Relaxed surfaces of Si18C20N4Al5P (Pm)

Miller indices refer to the conventional cell with roughly a = 5.3 Å, b = 6.2 Å, c = 15.1 Å, beta = 90.0°. A slab's termination, or an adsorbate's site, needn't be the most stable one. Unless it was free, the lattice is the bulk crystal's, which may come from another functional.

A (001) slab (5 Al, 20 C, 4 N, 1 P and 18 Si atoms), relaxed in r2SCAN with the first 16 atoms held:
48
Lattice="5.3352 0 0 0 6.1731 0 0 0 27.2017" pbc="T T F"
C 3.548 0 12.055
C 0.879 1.546 12.061
C 3.544 3.087 12.062
C 0.879 4.627 12.061
Si 5.327 0 12.668
Si 2.658 1.543 12.668
Si 5.324 3.087 12.669
Si 2.658 4.631 12.668
C 5.329 0 14.581
C 2.659 1.544 14.576
C 5.323 3.087 14.575
C 2.659 4.629 14.576
Si 1.777 0 15.186
Si 4.438 1.544 15.185
Si 1.764 3.087 15.179
Si 4.438 4.63 15.185
C 3.577 0 7.139
C 0.903 1.549 7.257
C 3.56 3.087 7.324
C 0.903 4.624 7.257
Si 1.812 0 7.506
Si 4.451 1.518 7.572
Si 4.451 4.655 7.572
Si 1.772 3.087 7.677
C 1.759 0 9.568
C 4.434 1.552 9.587
C 1.772 3.087 9.623
C 4.434 4.621 9.587
Si 3.546 0 10.11
Si 0.878 1.545 10.13
Si 3.546 3.087 10.143
Si 0.878 4.628 10.13
N 1.792 0 16.978
N 4.43 1.542 16.979
N 1.781 3.087 16.96
N 4.43 4.631 16.979
Al 0.005 3.087 17.646
Al 0.018 0 17.666
Al 2.648 1.556 17.655
Al 2.648 4.617 17.655
C 0.066 0 19.729
C 2.69 1.657 19.685
C 5.243 3.087 19.712
C 2.69 4.516 19.685
Si 0.895 1.577 19.839
Si 0.895 4.596 19.839
Al 3.543 0 20.129
P 3.547 3.087 20.448

A (001) slab (5 Al, 20 C, 4 N, 1 P and 18 Si atoms), relaxed in r2SCAN with the first 16 atoms held:
48
Lattice="5.3352 0 0 0 6.1731 0 0 0 27.2017" pbc="T T F"
C 3.548 0 12.055
C 0.879 1.546 12.061
C 3.544 3.087 12.062
C 0.879 4.627 12.061
Si 5.327 0 12.668
Si 2.658 1.543 12.668
Si 5.324 3.087 12.669
Si 2.658 4.631 12.668
C 5.329 0 14.581
C 2.659 1.544 14.576
C 5.323 3.087 14.575
C 2.659 4.629 14.576
Si 1.777 0 15.186
Si 4.438 1.544 15.185
Si 1.764 3.087 15.179
Si 4.438 4.63 15.185
C 3.549 0 7.233
C 0.881 1.544 7.235
C 3.548 3.087 7.236
C 0.881 4.629 7.235
Si 1.769 0 7.581
Si 4.437 1.543 7.581
Si 1.769 3.087 7.584
Si 4.437 4.63 7.581
C 1.766 0 9.588
C 4.434 1.544 9.587
C 1.766 3.087 9.589
C 4.434 4.629 9.587
Si 3.546 0 10.125
Si 0.878 1.544 10.128
Si 3.545 3.087 10.129
Si 0.878 4.629 10.128
N 1.793 0 16.98
N 4.43 1.542 16.98
N 1.779 3.087 16.962
N 4.43 4.631 16.98
Al 0.003 3.087 17.647
Al 0.02 0 17.664
Al 2.649 1.558 17.654
Al 2.649 4.615 17.654
C 0.072 0 19.724
C 2.692 1.658 19.684
C 5.245 3.087 19.708
C 2.692 4.515 19.684
Si 0.896 1.578 19.85
Si 0.896 4.595 19.85
Al 3.546 0 20.12
P 3.551 3.087 20.45

A (010) slab (10 Al, 40 C, 8 N, 2 P and 36 Si atoms), relaxed in r2SCAN with the first 48 atoms held:
96
Lattice="5.3352 0 0 0.0102 15.1187 0 0 0 24.8379" pbc="T T F"
Si 0.002 0.028 10.047
C 3.558 0.64 10.047
Si 3.554 2.553 10.047
C 1.765 3.138 10.047
Si 1.786 5.048 10.047
C 3.556 5.591 10.047
Al 3.589 7.572 10.047
C 0.121 8.227 10.047
Al 0.027 10.151 10.047
N 1.811 10.854 10.047
Si 1.798 12.628 10.047
C 0.014 13.233 10.047
Si 2.668 0.028 11.589
C 0.889 0.635 11.592
Si 0.888 2.541 11.593
C 4.445 3.147 11.603
Si 4.445 5.059 11.575
C 0.889 5.673 11.588
Si 0.894 7.579 11.589
Al 2.678 10.146 11.603
N 4.458 10.856 11.591
Si 4.458 12.629 11.59
C 2.679 13.238 11.59
C 2.664 8.189 11.705
Si 5.334 0.026 13.133
C 3.554 0.633 13.133
Si 3.558 2.535 13.133
C 1.786 3.157 13.133
Si 1.766 5.067 13.133
C 3.552 5.735 13.133
P 3.529 7.597 13.133
C 5.252 8.155 13.133
Al 5.333 10.145 13.133
N 1.774 10.865 13.133
Si 1.785 12.635 13.133
C 5.343 13.239 13.133
C 2.664 8.189 14.561
Si 2.668 0.028 14.677
C 0.889 0.635 14.674
Si 0.888 2.541 14.674
C 4.445 3.147 14.663
Si 4.445 5.059 14.692
C 0.889 5.673 14.678
Si 0.894 7.579 14.677
Al 2.678 10.146 14.663
N 4.458 10.856 14.676
Si 4.458 12.629 14.676
C 2.679 13.238 14.676
C 3.563 0.661 6.953
C 1.846 3.244 7.034
C 3.541 5.79 7.012
C 5.211 8.186 6.985
N 1.728 10.914 7.018
C 0.009 13.278 6.951
Al 0.13 10.052 7.107
Si 3.401 2.414 7.185
Si 1.961 4.985 7.232
P 3.715 7.47 7.239
Si 1.593 12.562 7.205
Si 5.158 15.035 7.194
C 2.605 8.244 8.307
Al 2.699 10.195 8.443
Si 4.474 12.64 8.449
Si 2.679 0.037 8.451
C 0.912 0.661 8.474
Si 0.901 2.551 8.468
C 4.481 3.166 8.464
Si 4.447 5.051 8.488
C 0.862 5.702 8.499
Si 0.871 7.586 8.464
N 4.463 10.867 8.48
C 2.705 13.254 8.49
C 3.582 0.663 16.238
C 1.785 3.153 16.237
C 3.531 5.613 16.232
C 0.097 8.243 16.222
N 1.826 10.871 16.234
C 0.05 13.262 16.215
Si 0.011 0.032 16.269
Si 3.556 2.561 16.261
Si 1.774 5.054 16.289
Al 3.579 7.596 16.328
Al 0.067 10.163 16.277
Si 1.813 12.627 16.271
Si 0.718 2.409 17.539
Si 4.641 4.94 17.503
Si 4.285 12.563 17.502
Si 2.498 15.031 17.52
Si 1.101 7.48 17.551
C 4.483 3.189 17.721
Al 2.826 10.076 17.679
N 4.442 10.931 17.685
C 0.905 0.65 17.755
C 0.876 5.711 17.763
C 2.696 13.279 17.757
C 2.617 8.257 17.944

A (100) slab (10 Al, 40 C, 8 N, 2 P and 36 Si atoms), relaxed in r2SCAN with the first 33 atoms held:
96
Lattice="6.1731 0 0 0 15.1188 0 0 0 23.737" pbc="T T F"
Si 3.087 2.479 10.547
N 3.087 4.249 10.538
Si 3.087 10.047 10.533
C 0 11.976 10.534
Si 0 2.486 10.56
N 0 4.26 10.574
Si 0 10.066 10.554
C 3.087 11.957 10.555
C 1.544 1.876 11.442
C 4.629 1.876 11.442
Al 1.557 4.967 11.442
Al 4.616 4.967 11.442
C 1.658 6.924 11.43
C 4.515 6.924 11.43
Si 1.543 15.086 11.439
Si 4.631 15.086 11.439
P 3.087 7.516 12.295
C 3.087 9.377 12.32
C 0 9.522 12.323
Si 0 12.56 12.323
Si 3.087 12.578 12.328
C 0 14.472 12.329
C 3.087 14.48 12.325
Al 0 7.54 12.355
Si 1.544 2.483 13.22
Si 4.63 2.483 13.22
N 1.544 4.256 13.222
N 4.629 4.256 13.222
Si 1.528 10.053 13.212
Si 4.645 10.053 13.212
C 1.557 11.965 13.214
C 4.616 11.965 13.214
C 3.087 6.957 14.018
C 0.04 9.522 6.902
P 3.44 7.64 7.087
C 0.794 14.332 7.138
C 2.308 14.352 7.134
Al 5.833 7.714 7.153
C 3.126 9.336 7.173
Si 0.137 12.662 7.24
Si 3.001 12.7 7.264
Si 4.712 10.109 7.72
Si 1.517 9.927 7.848
C 4.649 12.052 7.795
C 1.581 11.77 7.891
N 1.537 4.225 7.972
N 4.632 4.217 7.979
Si 1.542 2.598 8.137
Si 4.631 2.587 8.143
C 0.004 1.815 8.725
C 3.084 1.816 8.718
Al 3.083 4.975 8.68
Al 6.171 4.966 8.716
C 3.07 6.927 8.741
Si 0.082 15.02 8.712
Si 3.01 15.029 8.714
C 0.001 6.877 8.864
C 4.628 9.472 9.632
C 4.63 14.484 9.567
Si 1.546 7.535 9.658
Si 4.618 7.559 9.669
C 1.534 9.416 9.694
Si 1.55 12.577 9.681
Si 4.631 12.592 9.657
C 1.549 14.483 9.74
C 3.087 1.848 14.061
C 0 1.906 14.091
Al 0.001 4.947 14.125
Al 3.086 4.946 14.064
Si 3.09 15.085 14.119
Si 6.169 15.11 14.11
C 6.172 6.88 14.343
C 1.545 14.485 15.005
C 4.627 14.485 15.014
Si 1.601 7.482 15.059
Si 4.571 7.482 15.06
C 1.55 9.368 15.094
C 4.622 9.368 15.096
Si 1.546 12.59 15.056
Si 4.627 12.589 15.057
Si 0 10.198 15.655
Si 3.086 10.215 15.668
N 3.087 4.127 15.76
C 0 11.918 15.762
C 3.086 11.932 15.778
Si 3.087 2.379 15.879
Si 0.001 2.476 15.943
N 0.001 4.292 15.921
C 2.4 6.605 16.626
C 3.771 6.604 16.625
Si 1.178 0.187 16.685
Si 4.999 0.189 16.687
C 1.554 1.975 16.739
C 4.621 1.975 16.74
Al 1.618 4.748 16.72
Al 4.555 4.747 16.72

A (110) slab (15 Al, 60 C, 12 N, 3 P and 54 Si atoms), relaxed in r2SCAN with the first 52 atoms held:
144
Lattice="8.1591 0 0 0.0067 15.1187 0 0 0 26.0435" pbc="T T F"
Si 5.265 2.484 11.01
N 5.264 4.258 11.01
Si 5.285 10.055 11.014
C 5.263 11.966 10.997
C 7.022 9.522 11.34
Si 7.024 12.56 11.34
C 7.021 14.473 11.345
Al 7.001 7.541 11.364
C 0.604 1.875 11.683
Al 0.615 4.967 11.691
C 0.701 6.924 11.749
Si 0.611 15.085 11.68
Si 2.357 2.478 12.015
N 2.364 4.248 12.008
Si 2.369 10.046 12.004
C 2.356 11.956 12.021
Si 4.109 12.572 12.349
Si 4.107 7.534 12.353
C 4.111 9.439 12.351
C 4.108 14.478 12.351
C 5.85 1.879 12.693
Al 5.842 4.962 12.704
Si 5.858 15.085 12.69
C 5.78 6.886 12.777
Si 7.6 2.483 13.028
N 7.601 4.257 13.03
Si 7.597 10.054 13.012
C 7.619 11.965 13.032
P 1.216 7.515 13.337
C 1.201 9.377 13.356
Si 1.197 12.577 13.362
C 1.2 14.479 13.36
C 2.862 6.923 13.617
C 2.939 1.874 13.7
Al 2.93 4.966 13.692
Si 2.947 15.084 13.7
Si 4.683 2.484 14.043
Si 4.691 10.064 14.038
C 4.705 11.974 14.023
N 4.675 4.258 14.054
Si 6.441 7.533 14.371
C 6.444 9.438 14.367
Si 6.448 12.571 14.371
C 6.447 14.477 14.372
C 0.089 6.957 14.641
C 0.03 1.872 14.707
Al 0.036 4.966 14.701
Si 0.036 15.086 14.707
Si 1.776 2.482 15.046
N 1.776 4.255 15.047
C 1.774 11.964 15.033
Si 1.797 10.053 15.05
C 0.609 11.953 7.043
C 2.369 9.497 7.234
Si 0.788 10.232 7.226
C 2.371 14.476 7.337
Al 2.499 7.652 7.468
Si 2.128 12.736 7.516
C 4.123 1.847 7.654
C 4.217 6.895 7.661
Al 4.299 5.039 7.805
Si 3.868 0.092 7.853
N 5.862 4.16 8.047
C 5.882 11.897 8.104
Si 5.64 2.519 8.217
C 7.576 9.382 8.195
Si 5.908 10.172 8.19
Si 7.548 12.662 8.213
C 7.608 14.485 8.372
Si 1.1 0.118 8.468
C 1.188 1.984 8.648
C 1.102 6.786 8.601
Si 7.654 7.594 8.568
Al 1.224 4.835 8.761
Si 2.906 2.474 8.9
N 2.981 4.27 8.942
Si 2.932 10.062 8.873
C 2.962 11.956 8.983
P 4.687 7.486 9.198
C 4.676 9.342 9.298
Si 4.691 12.582 9.295
C 4.713 14.468 9.319
Al 6.462 4.914 9.635
C 6.346 6.889 9.556
Si 6.466 15.076 9.628
C 6.472 1.858 9.7
Si 0.066 2.461 9.969
N 0.02 4.26 10.047
Si 0.044 10.12 10.036
C 0.035 11.989 9.991
Si 1.804 7.523 10.343
C 1.783 9.423 10.301
Si 1.762 12.623 10.332
C 1.761 14.515 10.32
C 3.593 6.95 10.595
C 3.526 1.901 10.671
Al 3.541 4.948 10.668
Si 3.498 15.109 10.664
Si 3.521 12.561 15.345
Al 3.535 7.55 15.398
C 3.529 9.543 15.392
C 3.523 14.468 15.392
C 5.265 1.868 15.749
Al 5.306 4.978 15.724
Si 5.271 15.089 15.697
C 5.397 6.927 15.792
Si 7.018 2.502 16.018
N 7.039 4.243 16.051
Si 6.991 10.01 16.082
C 7.03 11.928 16.057
Si 0.576 7.534 16.425
C 0.582 9.43 16.382
Si 0.609 12.555 16.404
C 0.618 14.454 16.38
C 2.373 1.841 16.741
Al 2.358 4.967 16.789
C 2.251 6.883 16.849
Si 2.348 15.061 16.767
Si 4.098 2.493 17.132
N 4.104 4.251 17.095
Si 4.136 10.019 17.133
C 4.129 11.931 17.131
Si 5.804 12.577 17.213
C 5.837 9.369 17.338
P 5.893 7.587 17.451
C 5.909 14.395 17.518
C 7.502 6.932 17.627
C 7.638 1.797 17.811
Si 1.111 2.588 17.813
Si 1.427 10.152 17.841
Si 7.658 15.026 17.753
Al 7.678 5.039 17.887
N 1.177 4.208 18.016
C 1.218 11.905 18.006
Si 3.162 7.682 18.183
Si 2.794 12.678 18.161
C 2.927 9.432 18.417
C 2.946 14.439 18.401
Si 4.528 0.07 18.482
Al 4.896 5.121 18.588
C 4.724 6.97 18.62
C 4.702 1.817 18.744
Si 6.287 2.573 18.792
N 6.411 4.201 18.996

A (101) slab (15 Al, 60 C, 12 N, 3 P and 54 Si atoms), relaxed in r2SCAN with the first 60 atoms held:
144
Lattice="6.1731 0 0 0 16.0359 0 0 0 28.8169" pbc="T T F"
C 1.658 3.87 11.797
C 4.515 3.87 11.797
Si 0 7.124 12.016
Si 3.087 7.113 11.99
Si 1.546 9.788 12.005
Si 4.627 9.788 12.005
Si 0 12.452 12.007
Si 3.087 12.455 12.005
Si 1.544 15.122 12.008
Si 4.63 15.122 12.008
N 1.544 0.758 12.599
N 4.629 0.758 12.599
C 0 8.933 12.632
C 3.087 8.907 12.646
C 1.546 11.584 12.641
C 4.627 11.584 12.641
C 0 14.255 12.647
C 3.087 14.252 12.639
P 3.087 4.14 12.81
Al 0 4.143 12.874
C 3.087 5.888 13.452
C 0 6.022 13.504
Al 0 1.122 13.686
Al 3.087 1.136 13.661
C 3.087 3.04 14.248
C 0 2.904 14.417
Si 1.528 6.228 14.519
Si 4.645 6.228 14.519
Si 0 8.887 14.514
Si 3.087 8.903 14.525
Si 1.543 11.563 14.521
Si 4.631 11.563 14.521
Si 0 14.232 14.53
Si 3.087 14.229 14.516
N 0 15.899 15.133
N 3.087 15.902 15.096
C 1.557 8.03 15.156
C 4.616 8.03 15.156
C 0 10.689 15.156
C 3.087 10.697 15.155
C 1.544 13.363 15.158
C 4.629 13.363 15.158
Si 1.543 3.257 15.362
Si 4.63 3.257 15.362
C 1.542 5.056 15.991
C 4.631 5.056 15.991
Al 1.557 0.242 16.187
Al 4.616 0.242 16.187
C 1.658 2.092 16.827
C 4.515 2.092 16.827
Si 0 5.346 17.046
Si 3.087 5.335 17.02
Si 1.546 8.009 17.035
Si 4.627 8.009 17.035
Si 0 10.674 17.037
Si 3.087 10.677 17.035
Si 1.544 13.343 17.038
Si 4.63 13.343 17.038
N 1.544 15.015 17.629
N 4.629 15.015 17.629
Si 0 14.205 6.697
Si 3.087 14.202 6.691
Si 0 8.83 6.878
Si 3.087 8.803 6.876
Si 1.544 0.873 7.304
Si 4.629 0.873 7.304
Si 1.546 11.581 7.344
Si 4.627 11.581 7.344
C 1.546 13.356 7.537
C 4.627 13.356 7.537
C 3.087 15.977 7.545
C 3.087 10.644 7.576
C 0 10.666 7.566
C 0 15.982 7.562
N 1.541 2.469 7.659
N 4.632 2.469 7.659
P 3.087 5.938 7.777
Al 0 5.948 7.931
C 3.087 7.712 8.445
C 0 7.807 8.45
Al 0 2.925 8.596
Al 3.087 2.982 8.559
C 3.087 4.824 9.254
C 0 4.686 9.375
Si 1.542 8.003 9.483
Si 4.631 8.003 9.483
Si 0 10.67 9.529
Si 3.087 10.678 9.531
Si 1.543 13.335 9.455
Si 4.63 13.335 9.455
Si 0 16.017 9.52
Si 3.087 16.016 9.503
N 0 1.641 10.113
N 3.087 1.64 10.07
C 1.549 9.803 10.117
C 4.624 9.803 10.117
C 0 12.473 10.118
C 3.087 12.476 10.117
C 1.544 15.129 10.098
C 4.629 15.129 10.098
Si 1.562 5.033 10.335
Si 4.611 5.033 10.335
C 1.539 6.835 10.955
C 4.634 6.835 10.955
Al 1.561 2.025 11.151
Al 4.612 2.025 11.151
C 0 7.137 17.647
C 3.087 7.13 17.615
C 0 12.491 17.647
C 3.087 12.47 17.607
C 1.546 9.804 17.662
C 4.627 9.804 17.662
P 3.087 2.359 17.813
Al 0 2.355 17.976
C 3.087 4.112 18.409
C 0 4.197 18.64
Al 3.087 15.338 18.627
Al 0 15.41 18.744
C 3.087 1.174 19.158
Si 3.087 7.17 19.529
Si 3.087 12.359 19.498
Si 1.603 4.505 19.569
Si 4.57 4.505 19.569
Si 0 7.138 19.649
Si 0 12.419 19.566
C 0 1.163 19.67
Si 1.524 9.906 19.713
Si 4.649 9.906 19.713
C 3.087 8.98 19.924
C 1.577 6.266 20
C 4.596 6.266 20
C 0 8.949 20.007
N 3.087 14.036 19.959
C 1.542 11.695 20.177
C 4.632 11.695 20.177
N 0 14.143 20.155
Si 1.686 1.404 20.452
Si 4.487 1.404 20.452
C 2.415 3.17 20.83
C 3.758 3.17 20.83
Al 1.616 14.223 21.071
Al 4.557 14.223 21.071
C 2.409 0.006 21.616
C 3.764 0.006 21.616

A (121) slab (20 Al, 80 C, 16 N, 4 P and 72 Si atoms), relaxed in r2SCAN with the first 96 atoms held:
192
Lattice="12.3274 0 0 4.6269 15.3539 0 0 0 23.476" pbc="T T F"
Si 4.636 8.823 9.591
Si 7.736 8.813 9.597
Si 10.815 8.818 9.617
Si 13.881 8.83 9.61
Si 6.181 13.929 9.604
Si 9.265 13.931 9.604
Si 12.345 13.929 9.606
Si 15.426 13.929 9.605
C 1.554 0.455 9.939
C 4.639 0.454 9.936
C 7.717 0.455 9.938
C 10.797 0.459 9.94
C 4.65 10.7 9.949
C 7.718 10.692 9.94
C 10.8 10.704 9.926
C 13.9 10.713 9.933
Si 3.098 6.183 10.044
P 6.209 6.168 10.025
Si 9.263 6.183 10.045
Al 12.321 6.187 10.059
C 6.189 7.999 10.361
C 3.103 8.06 10.373
C 9.268 8.059 10.375
C 12.349 8.141 10.388
Al 1.562 3.497 10.488
Al 4.647 3.501 10.471
Al 7.712 3.501 10.465
Al 10.786 3.493 10.484
C 7.673 5.445 10.713
C 4.718 5.468 10.778
Si 3.101 0.893 10.918
Si 6.178 0.899 10.921
Si 9.253 0.899 10.925
Si 12.342 0.898 10.921
C 10.704 5.379 10.866
C 13.952 5.41 10.909
Si 6.184 11.15 10.922
Si 9.267 11.145 10.917
Si 12.351 11.132 10.917
Si 15.433 11.144 10.922
N 3.11 2.638 11.221
N 6.177 2.645 11.23
N 9.242 2.645 11.241
N 12.342 2.645 11.231
C 6.187 13.023 11.252
C 9.266 13.021 11.25
C 12.347 13.015 11.252
C 15.432 13.021 11.254
Si 3.117 8.347 12.227
Si 6.197 8.352 12.248
Si 9.263 8.364 12.241
Si 12.345 8.357 12.222
Si 4.647 13.465 12.235
Si 7.727 13.463 12.236
Si 10.808 13.463 12.236
Si 13.89 13.464 12.235
C 3.1 10.226 12.57
C 6.182 10.238 12.557
C 9.282 10.247 12.563
C 12.359 10.234 12.58
C 4.648 15.342 12.567
C 7.726 15.343 12.568
C 10.806 15.347 12.571
C 13.89 15.343 12.569
Si 4.645 5.717 12.676
Al 7.703 5.721 12.69
Si 10.808 5.717 12.675
P 13.918 5.702 12.656
C 13.898 7.533 12.992
C 4.65 7.594 13.006
C 10.812 7.594 13.004
C 7.731 7.675 13.019
Al 3.094 3.035 13.095
Al 6.168 3.028 13.115
Al 9.271 3.031 13.119
Al 12.357 3.035 13.101
C 3.055 4.979 13.344
C 12.427 5.002 13.408
Si 10.81 0.428 13.548
C 6.086 4.913 13.497
C 9.333 4.944 13.54
Si 4.649 10.679 13.548
Si 7.733 10.666 13.547
Si 1.56 0.433 13.552
Si 4.635 0.434 13.556
Si 7.724 0.433 13.552
Si 10.815 10.678 13.553
Si 13.893 10.684 13.553
N 1.559 2.179 13.861
N 4.624 2.179 13.871
N 7.724 2.179 13.862
N 10.819 2.172 13.852
C 7.729 12.55 13.883
C 4.648 12.556 13.881
C 10.814 12.555 13.885
C 13.897 12.557 13.882
Si 4.527 14.594 7.034
Si 7.835 14.63 7.035
Si 10.278 14.59 7.148
Si 14.408 14.567 7.145
Si 7.699 6.47 7.247
P 10.707 6.57 7.172
Si 9.244 9.335 7.232
Si 12.315 9.336 7.222
Si 3.103 9.388 7.213
Si 6.202 9.382 7.217
C 6.171 0.934 7.349
C 9.269 0.905 7.343
C 3.079 1.122 7.387
C 12.345 1.061 7.368
C 12.34 11.047 7.424
C 6.188 11.094 7.411
C 9.26 11.054 7.412
C 15.42 11.096 7.41
Al 4.643 6.592 7.582
Si 13.819 6.582 7.642
C 7.71 8.405 7.628
C 13.885 8.426 7.629
C 4.637 8.504 7.622
C 10.794 8.391 7.672
Al 3.086 3.717 7.898
Al 12.309 3.813 7.901
Al 6.232 3.925 7.907
C 12.242 5.792 7.863
Al 9.23 3.971 7.995
C 3.002 5.712 8.086
Si 7.728 1.28 8.216
Si 4.647 1.378 8.248
Si 10.794 1.367 8.231
C 9.313 5.903 8.154
Si 4.649 11.637 8.226
Si 7.723 11.638 8.226
Si 10.792 11.605 8.229
Si 13.883 11.616 8.232
Si 1.532 1.363 8.278
C 6.239 5.831 8.282
N 4.695 3.139 8.613
N 7.735 3.069 8.578
N 10.749 3.128 8.602
C 4.648 13.492 8.623
C 7.717 13.505 8.615
C 10.806 13.468 8.577
C 13.878 13.468 8.583
N 1.514 3.13 8.657
Si 4.772 7.837 14.847
Si 10.841 7.772 14.907
Si 7.793 7.899 14.923
Si 13.806 7.898 14.913
Si 6.133 12.921 14.912
Si 9.344 12.933 14.931
Si 12.294 12.929 14.925
Si 15.496 12.881 14.935
C 4.762 9.648 15.032
C 10.803 9.588 15.166
C 13.849 9.814 15.206
C 12.356 14.81 15.246
P 9.297 5.293 15.329
C 7.773 9.849 15.285
C 6.196 14.793 15.285
C 9.279 14.821 15.25
C 15.441 14.763 15.289
Si 12.372 5.348 15.386
Si 6.408 5.428 15.541
Al 3.14 5.503 15.451
C 9.293 7.044 15.504
C 4.852 4.558 15.624
C 12.365 7.138 15.603
C 6.27 7.24 15.63
C 3.135 7.578 15.693
Al 4.679 2.625 15.772
C 10.79 4.547 15.849
Si 9.268 0.142 15.939
Si 3.122 0.167 15.949
Si 6.198 0.169 15.945
Al 1.573 2.623 15.854
Al 10.81 2.63 15.855
Al 7.759 2.661 15.869
C 1.563 4.517 15.927
Si 12.348 0.145 15.966
C 7.894 4.558 16.001
Si 3.188 9.518 16.001
Si 12.25 10.338 15.953
Si 9.397 10.38 15.96
Si 6.134 10.114 16.126
N 3.133 1.743 16.38
N 6.204 1.739 16.388
N 9.284 1.704 16.39
N 12.353 1.716 16.391
C 3.97 11.753 16.379
C 5.328 11.832 16.377
C 10.071 11.994 16.38
C 11.596 11.968 16.36
